Relaxed structures: Cu5Sn4 with Bi on 5 of 12 Sn sites

The cell and atoms relaxed within their starting symmetry. The learned potential PET-MAD chose the sites of any additives.

The crystal (Bi5Cu15Sn7), relaxed in r2SCAN:
27
Lattice="7.5319 -0.004 0.0021 -3.7694 6.4128 0.0136 0.003 -0.0749 10.3739" pbc="T T T"
Cu -1.421 6.407 0.022
Bi 1.315 6.402 0.039
Sn 0.98 2.287 0.213
Cu 3.55 2.159 1.31
Cu -0.373 4.297 1.304
Cu -3.677 6.325 1.331
Sn 2.167 4.288 2.547
Sn 6.179 1.922 2.559
Cu 4.831 4.195 2.557
Sn 2.484 0.075 2.73
Cu 3.67 2.181 3.846
Cu -0.256 4.25 3.844
Cu 3.671 6.259 3.849
Bi 1.078 2.124 4.973
Bi 1.16 6.37 5.18
Bi 4.875 4.196 5.391
Cu -0.031 0.026 6.512
Cu 3.425 2.108 6.502
Cu -0.034 4.184 6.537
Sn -1.254 6.258 7.664
Bi 5.948 2.034 7.831
Cu 1.14 2.142 7.831
Sn 2.447 4.423 7.833
Cu 0.136 -0.008 9.064
Cu 3.338 2.049 9.129
Cu -0.166 4.206 9.106
Sn 4.756 4.041 10.204
